Relaxed structures from a DFT study of Ti on Si's site in SiC (P63mc)

They can include metastable forms and reference structures, such as a clean host or a free molecule. Learned potentials proposed many of the starting structures, and made any amorphous part.

A periodic cell (C80Si79Ti, charge -1, net moment 1 μB), relaxed in HSE06:
160
Lattice="-6.1558 10.6622 0 7.6948 -2.6655 -10.0772 -12.3116 -5.3311 0" pbc="T T T"
C -6.157 -5.327 -8.185
C -3.084 -5.331 -8.186
C -7.695 -2.668 -8.186
C -4.617 -2.664 -8.188
C -1.54 -2.666 -8.188
C 1.537 -2.66 -8.187
C 4.62 -2.664 -8.189
C -9.229 -0.002 -8.187
C -6.156 -0.004 -8.186
C -3.077 0.001 -8.189
C 0.001 0.004 -8.186
C 3.077 -0.002 -8.19
C -10.772 2.665 -8.189
C -7.695 2.664 -8.192
C -4.617 2.664 -8.193
C -1.538 2.667 -8.19
C 1.539 2.666 -8.189
C -6.162 5.329 -8.19
C 0.005 5.331 -8.188
C -3.086 5.341 -8.09
Si -4.62 -6.221 -7.558
Si -6.154 -3.552 -7.553
Si -3.08 -3.553 -7.556
Si 0.004 -3.557 -7.562
Si -7.694 -0.89 -7.556
Si -4.615 -0.888 -7.556
Si -1.537 -0.886 -7.56
Si 1.537 -0.89 -7.556
Si 4.615 -0.892 -7.561
Si -9.233 1.776 -7.56
Si -6.152 1.779 -7.563
Si -3.077 1.785 -7.564
Si -0.004 1.781 -7.559
Si 3.075 1.774 -7.56
Si -7.694 4.443 -7.561
Si -4.606 4.448 -7.556
Si 1.538 4.444 -7.558
Si -1.555 4.454 -7.561
Si -3.077 7.1 -7.551
Si -0.002 7.106 -7.56
C -7.698 -6.219 -5.667
C -9.237 -3.556 -5.667
C -6.153 -3.551 -5.657
C -3.079 -3.552 -5.659
C -10.77 -0.889 -5.661
C -7.695 -0.889 -5.663
C -4.616 -0.89 -5.659
C -1.538 -0.888 -5.666
C 1.536 -0.886 -5.66
C -12.312 1.778 -5.662
C -9.234 1.776 -5.663
C -6.157 1.777 -5.669
C -3.078 1.783 -5.668
C -0.001 1.777 -5.662
C -10.774 4.442 -5.665
C -7.695 4.44 -5.669
C -4.629 4.437 -5.651
C -1.53 4.44 -5.655
C -6.151 7.105 -5.667
C -3.078 7.125 -5.647
Si -3.08 5.333 -5.052
Si -6.161 -5.333 -5.044
Si -7.7 -2.668 -5.042
Si -4.616 -2.664 -5.015
Si -1.531 -2.668 -5.046
Si -9.233 0 -5.037
Si -6.155 0.004 -5.044
Si -3.076 0.008 -5.045
Si -0.002 0.001 -5.038
Si 3.076 -0.001 -5.04
Si -10.774 2.666 -5.038
Si -7.693 2.666 -5.042
Si -4.619 2.667 -5.038
Si -1.539 2.67 -5.039
Si 1.537 2.665 -5.04
Si -9.23 5.328 -5.046
Si -6.156 5.328 -5.038
Si 0 5.33 -5.038
Si -4.615 7.998 -5.036
Si -1.541 7.999 -5.036
C -9.236 -5.333 -3.15
C -10.778 -2.666 -3.151
C -7.708 -2.67 -3.163
C -6.157 0.009 -3.164
C -3.075 0.012 -3.166
C -7.692 2.665 -3.155
C -1.54 2.667 -3.15
C -12.322 5.323 -3.166
C -9.221 5.323 -3.169
C -3.078 5.33 -3.154
C -7.679 7.991 -3.168
C -4.614 -2.666 -3.108
C -12.309 0.002 -3.147
C -9.233 0 -3.147
C -0.001 -0.001 -3.148
C -13.848 2.663 -3.148
C -10.77 2.667 -3.149
C -4.617 2.662 -3.148
C -6.155 5.331 -3.148
C -4.614 7.996 -3.148
Si -10.774 -4.443 -2.518
Si -7.693 -4.443 -2.521
Si -12.315 -1.775 -2.518
Si -9.241 -1.779 -2.516
Si -6.189 -1.76 -2.519
Si -3.038 -1.759 -2.522
Si -13.853 0.886 -2.52
Si -10.772 0.891 -2.516
Si -7.693 0.892 -2.516
Si -4.616 0.883 -2.521
Si -1.539 0.893 -2.515
Si -15.386 3.552 -2.518
Si -12.313 3.552 -2.515
Si -9.228 3.554 -2.517
Si -6.155 3.553 -2.519
Si -3.08 3.554 -2.521
Si -10.77 6.178 -2.522
Si -7.694 6.22 -2.521
Si -4.615 6.218 -2.52
Si -6.149 8.882 -2.515
C -6.337 -1.683 -0.681
C -10.765 6.047 -0.69
C -9.059 8.966 -0.688
C -10.771 -4.441 -0.624
C -12.322 -1.768 -0.624
C -9.279 -1.778 -0.623
C -13.857 0.879 -0.624
C -10.776 0.891 -0.623
C -7.709 0.913 -0.622
C -4.616 0.881 -0.626
C -1.523 0.917 -0.622
C -12.325 3.529 -0.623
C -9.217 3.535 -0.624
C -15.376 3.551 -0.624
C -6.153 3.553 -0.624
C -3.083 3.552 -0.624
C -13.85 6.219 -0.628
C -7.69 6.219 -0.627
C -4.612 6.218 -0.624
C -6.112 8.882 -0.622
Ti -10.796 8.03 -0.128
Si -13.851 -2.654 0.001
Si -10.793 -2.664 0.001
Si -7.734 -2.656 -0.006
Si -12.313 0.003 -0.001
Si -9.238 0.002 -0.003
Si -6.181 0.016 -0.004
Si -3.053 0.003 -0.006
Si 0.004 -0.001 -0.004
Si -16.908 2.664 -0.001
Si -13.849 2.653 0
Si -10.77 2.668 -0.004
Si -7.695 2.668 0.001
Si -4.618 2.658 -0.003
Si -15.385 5.331 -0.004
Si -12.302 5.313 -0.009
Si -9.236 5.311 -0.008
Si -6.156 5.331 -0.004
Si -3.08 5.325 0
Si -7.66 8.008 -0.006

A periodic cell (C80Si79Ti), relaxed in HSE06:
160
Lattice="-6.1558 10.6622 0 7.6948 -2.6655 -10.0772 -12.3116 -5.3311 0" pbc="T T T"
Si -0.003 -5.331 -10.074
Si -4.618 -2.665 -10.07
Si 1.539 -2.664 -10.075
Si 4.619 -2.665 -10.076
Si -4.618 2.663 -10.074
Si -1.538 2.665 -10.075
Si 0.002 5.332 -10.076
C -6.158 -5.339 -8.197
C -3.078 -5.338 -8.197
C -7.704 -2.663 -8.197
C -4.617 -2.665 -8.165
C -1.531 -2.662 -8.197
C 1.542 -2.664 -8.187
C 4.617 -2.667 -8.188
C -9.235 0 -8.19
C -6.163 0.004 -8.197
C -3.072 0.006 -8.196
C 0.002 0.002 -8.189
C 3.078 0 -8.188
C -10.773 2.665 -8.19
C -7.696 2.665 -8.191
C -4.619 2.665 -8.185
C -1.537 2.668 -8.188
C 1.536 2.667 -8.19
C -6.157 5.331 -8.185
C -3.078 5.33 -8.19
C 0.001 5.331 -8.187
Si -4.618 -6.221 -7.561
Si -6.18 -3.567 -7.571
Si -3.056 -3.566 -7.571
Si 0.005 -3.553 -7.557
Si -7.697 -0.888 -7.561
Si -4.617 -0.862 -7.571
Si -1.537 -0.887 -7.561
Si 1.54 -0.888 -7.557
Si 4.615 -0.893 -7.557
Si -9.234 1.777 -7.558
Si -6.159 1.779 -7.557
Si -3.076 1.782 -7.557
Si -0.001 1.779 -7.557
Si 3.072 1.778 -7.558
Si -7.695 4.439 -7.557
Si -4.616 4.443 -7.557
Si -1.538 4.445 -7.558
Si 1.538 4.443 -7.557
Si -3.076 7.106 -7.558
Si 0 7.108 -7.558
C -7.706 -6.24 -5.662
C -9.257 -3.554 -5.662
C -6.263 -3.616 -5.703
C -2.973 -3.613 -5.703
C -10.775 -0.888 -5.662
C -7.698 -0.888 -5.664
C -1.536 -0.887 -5.665
C 1.539 -0.889 -5.663
C -4.616 -0.768 -5.703
C -12.31 1.777 -5.662
C -9.235 1.776 -5.663
C -6.165 1.79 -5.662
C -3.068 1.797 -5.662
C -0.006 1.779 -5.662
C -10.773 4.441 -5.665
C -7.688 4.429 -5.662
C -4.615 4.442 -5.663
C -1.536 4.449 -5.663
C -6.133 7.109 -5.663
C -3.074 7.102 -5.663
Ti -4.618 -2.666 -5.093
Si -6.172 -5.354 -5.04
Si -7.723 -2.668 -5.04
Si -1.512 -2.666 -5.04
Si -12.311 0.003 -5.039
Si -9.237 0.001 -5.039
Si -6.167 0.021 -5.039
Si -3.066 0.025 -5.04
Si 0.002 0.002 -5.04
Si 3.075 -0.001 -5.04
Si -10.773 2.663 -5.039
Si -7.697 2.665 -5.037
Si -4.618 2.668 -5.04
Si -1.536 2.676 -5.038
Si 1.527 2.667 -5.038
Si -9.221 5.312 -5.04
Si -6.153 5.33 -5.041
Si -3.078 5.329 -5.039
Si -4.605 7.997 -5.039
Si -1.541 7.986 -5.038
C -9.234 -5.331 -3.151
C -3.076 0.003 -3.15
C 0 0 -3.151
C -4.618 2.665 -3.151
C -6.156 5.331 -3.151
C -7.691 7.998 -3.15
C -4.614 7.997 -3.151
C -10.776 -2.664 -3.148
C -7.699 -2.665 -3.149
C -4.617 -2.666 -3.075
C -12.312 0.001 -3.149
C -9.235 0 -3.149
C -6.158 0.002 -3.149
C -13.851 2.662 -3.148
C -10.773 2.665 -3.149
C -7.696 2.665 -3.149
C -1.538 2.669 -3.148
C -12.314 5.327 -3.149
C -9.233 5.329 -3.15
C -3.078 5.331 -3.149
Si -10.773 -4.443 -2.521
Si -7.696 -4.443 -2.519
Si -12.313 -1.774 -2.516
Si -9.237 -1.777 -2.518
Si -6.163 -1.774 -2.51
Si -3.071 -1.773 -2.511
Si -13.851 0.887 -2.517
Si -10.774 0.888 -2.517
Si -7.696 0.89 -2.518
Si -4.617 0.889 -2.519
Si -1.537 0.891 -2.52
Si -15.389 3.554 -2.52
Si -12.313 3.552 -2.518
Si -9.233 3.553 -2.518
Si -6.156 3.554 -2.52
Si -3.079 3.554 -2.52
Si -10.774 6.212 -2.51
Si -7.694 6.22 -2.52
Si -4.617 6.22 -2.521
Si -6.152 8.886 -2.519
C -10.773 -4.444 -0.628
C -12.312 -1.775 -0.621
C -9.235 -1.777 -0.624
C -6.163 -1.773 -0.615
C -13.851 0.887 -0.621
C -10.774 0.888 -0.621
C -7.694 0.891 -0.625
C -4.616 0.888 -0.624
C -1.538 0.888 -0.627
C -15.391 3.555 -0.627
C -12.313 3.553 -0.624
C -9.232 3.555 -0.625
C -6.155 3.555 -0.625
C -3.079 3.554 -0.626
C -13.85 6.22 -0.623
C -10.774 6.212 -0.615
C -7.696 6.221 -0.625
C -4.619 6.221 -0.628
C -9.227 8.889 -0.617
C -6.155 8.886 -0.625
Si -10.773 -2.669 -0.005
Si -9.231 0.002 -0.005
Si 0 0 -0.002
Si -13.854 2.667 -0.005
Si -10.77 2.668 -0.004
Si -7.694 2.667 -0.001
Si -4.617 2.665 -0.001
Si -1.54 2.663 -0.005
Si -15.39 5.331 -0.002
Si -6.157 5.332 -0.002
Si -3.083 5.332 -0.006
Si -10.773 7.996 -0.005
Si -4.617 7.997 -0.002

A periodic cell (C80Si79Ti), relaxed in HSE06:
160
Lattice="-6.1558 10.6622 0 7.6948 -2.6655 -10.0772 -12.3116 -5.3311 0" pbc="T T T"
C -6.156 -5.327 -8.188
C -3.081 -5.33 -8.189
C -7.695 -2.666 -8.189
C -4.617 -2.664 -8.19
C -1.539 -2.665 -8.19
C 1.538 -2.662 -8.19
C 4.619 -2.661 -8.19
C -9.231 0 -8.189
C -6.156 -0.002 -8.189
C -3.078 0.001 -8.19
C 0.001 0.001 -8.189
C 3.077 0.001 -8.191
C -10.773 2.666 -8.191
C -7.696 2.665 -8.192
C -4.619 2.663 -8.192
C -1.536 2.664 -8.19
C 1.539 2.666 -8.191
C -6.16 5.331 -8.192
C 0.005 5.332 -8.19
C -3.078 5.332 -8.117
Si -4.619 -6.219 -7.559
Si -6.155 -3.552 -7.557
Si -3.079 -3.553 -7.559
Si 0 -3.554 -7.561
Si -7.695 -0.889 -7.558
Si -4.616 -0.889 -7.559
Si -1.538 -0.887 -7.561
Si 1.538 -0.886 -7.558
Si 4.617 -0.885 -7.559
Si -9.234 1.777 -7.56
Si -6.158 1.775 -7.56
Si -3.078 1.779 -7.561
Si 0.001 1.777 -7.558
Si 3.077 1.777 -7.56
Si -7.698 4.442 -7.561
Si -4.624 4.439 -7.553
Si -1.532 4.44 -7.551
Si 1.542 4.443 -7.558
Si -3.077 7.116 -7.552
Si 0.001 7.109 -7.559
C -7.697 -6.219 -5.666
C -9.236 -3.555 -5.667
C -6.155 -3.552 -5.661
C -3.078 -3.553 -5.663
C -10.771 -0.888 -5.663
C -7.695 -0.889 -5.665
C -4.616 -0.888 -5.662
C -1.538 -0.888 -5.666
C 1.538 -0.887 -5.663
C -12.312 1.778 -5.664
C -9.234 1.777 -5.664
C -6.157 1.778 -5.667
C -3.078 1.781 -5.667
C 0 1.777 -5.663
C -10.774 4.443 -5.665
C -7.695 4.442 -5.668
C -4.623 4.439 -5.658
C -1.531 4.44 -5.657
C -6.153 7.107 -5.667
C -3.077 7.116 -5.657
Si -6.159 -5.332 -5.045
Si -7.699 -2.666 -5.045
Si -4.616 -2.664 -5.034
Si -1.535 -2.666 -5.047
Si -12.309 0.001 -5.038
Si -9.233 0.001 -5.04
Si -6.156 0.003 -5.046
Si -3.077 0.005 -5.046
Si 0 0.001 -5.04
Si 3.077 0 -5.041
Si -13.85 2.668 -5.039
Si -10.773 2.666 -5.041
Si -7.695 2.666 -5.043
Si -4.618 2.665 -5.04
Si -1.537 2.666 -5.039
Si 1.538 2.666 -5.041
Si -9.232 5.33 -5.046
Si -6.157 5.331 -5.04
Si -3.078 5.332 -5.046
Si -4.617 7.998 -5.039
C -9.235 -5.332 -3.152
C -10.776 -2.665 -3.152
C -7.703 -2.668 -3.16
C -9.233 0.001 -3.15
C -6.156 0.008 -3.161
C -3.076 0.009 -3.161
C -0.001 0 -3.15
C -13.85 2.664 -3.151
C -10.772 2.667 -3.151
C -7.694 2.667 -3.154
C -4.617 2.666 -3.152
C -1.539 2.668 -3.151
C -12.318 5.326 -3.16
C -9.228 5.328 -3.161
C -6.156 5.332 -3.151
C -3.078 5.331 -3.154
C -7.686 7.995 -3.161
C -4.615 7.997 -3.151
C -4.616 -2.665 -3.129
C -12.31 0.002 -3.15
Si -10.774 -4.442 -2.521
Si -7.697 -4.443 -2.524
Si -12.313 -1.775 -2.52
Si -9.239 -1.777 -2.52
Si -6.178 -1.764 -2.535
Si -3.054 -1.763 -2.535
Si -13.852 0.887 -2.521
Si -10.772 0.89 -2.519
Si -7.695 0.892 -2.521
Si -4.616 0.89 -2.524
Si -1.537 0.894 -2.52
Si -15.388 3.553 -2.521
Si -12.314 3.551 -2.52
Si -9.231 3.553 -2.521
Si -6.156 3.555 -2.521
Si -3.078 3.555 -2.522
Si -10.773 6.194 -2.535
Si -7.693 6.22 -2.524
Si -4.615 6.22 -2.522
Si -6.151 8.885 -2.52
C -6.261 -1.718 -0.666
C -10.774 6.099 -0.667
C -9.126 8.948 -0.667
C -10.773 -4.441 -0.626
C -12.315 -1.77 -0.626
C -9.257 -1.777 -0.626
C -13.854 0.883 -0.626
C -10.774 0.89 -0.625
C -7.703 0.903 -0.626
C -4.616 0.891 -0.628
C -1.528 0.91 -0.625
C -12.322 3.535 -0.625
C -9.225 3.542 -0.626
C -15.384 3.553 -0.626
C -6.155 3.555 -0.626
C -3.08 3.555 -0.626
C -13.853 6.218 -0.629
C -7.692 6.22 -0.628
C -4.615 6.22 -0.626
C -6.132 8.886 -0.625
Ti -10.771 7.998 -0.057
Si -12.309 -5.329 -0.003
Si -13.849 -2.654 -0.001
Si -10.784 -2.664 -0.001
Si -7.722 -2.664 -0.004
Si -12.312 0.003 -0.002
Si -9.237 0.002 -0.003
Si -6.169 0.02 -0.003
Si -3.062 0.023 -0.003
Si -16.917 2.665 -0.001
Si -13.854 2.655 -0.001
Si -10.772 2.664 -0.003
Si -7.693 2.667 -0.001
Si -4.617 2.668 -0.003
Si -15.392 5.329 -0.004
Si -12.324 5.307 -0.004
Si -9.223 5.311 -0.003
Si -6.153 5.331 -0.003
Si -3.079 5.329 -0.002
Si -7.667 8 -0.003
